Relaxed structures from a DFT study of the gas-phase ligand exchange MoI4 + AlH3 → MoHI3 + AlH2I

They can include metastable forms and fragments. Learned potentials proposed many of the starting structures.

A free molecule (1 H, 3 I and 1 Mo atoms, triplet), relaxed in ωB97X-D3(BJ):
5
pbc="F F F"
Mo -0.04 0.047 0.054
H 0.765 -0.912 -1.019
I -2.346 -0.012 -0.993
I 0.318 -1.304 2.166
I 1.303 2.179 -0.208

A free molecule (1 H, 3 I and 1 Mo atoms, singlet), relaxed in ωB97X-D3(BJ):
5
pbc="F F F"
Mo -0.032 0.036 0.046
H 0.775 -0.93 -1.019
I -2.34 0.011 -0.985
I 0.318 -1.302 2.165
I 1.279 2.184 -0.207

The products' complex (1 Al, 3 H, 4 I and 1 Mo atoms, triplet), relaxed in ωB97X-D3(BJ):
9
pbc="F F F"
Mo -1.006 -0.359 -0.676
I 3.271 1.314 0.232
I -2.004 -1.767 -2.578
I -2.639 0.484 1.096
I 0.91 -2.061 0.038
Al 1.185 0.322 1.068
H 0.031 0.929 -0.013
H 0.791 0.331 2.583
H -0.539 0.807 -1.75

An intermediate (1 Al, 3 H, 4 I and 1 Mo atoms, triplet), relaxed in ωB97X-D3(BJ):
9
pbc="F F F"
Mo 0.947 0.247 -0.675
I 3.516 0.445 -0.917
I 1.119 -0.526 1.846
I 0.434 -1.484 -2.468
I 0.233 2.639 -1.166
Al -1.39 -0.388 1.064
H -2.053 0.842 1.792
H -0.855 0.085 -0.45
H -1.95 -1.858 0.974
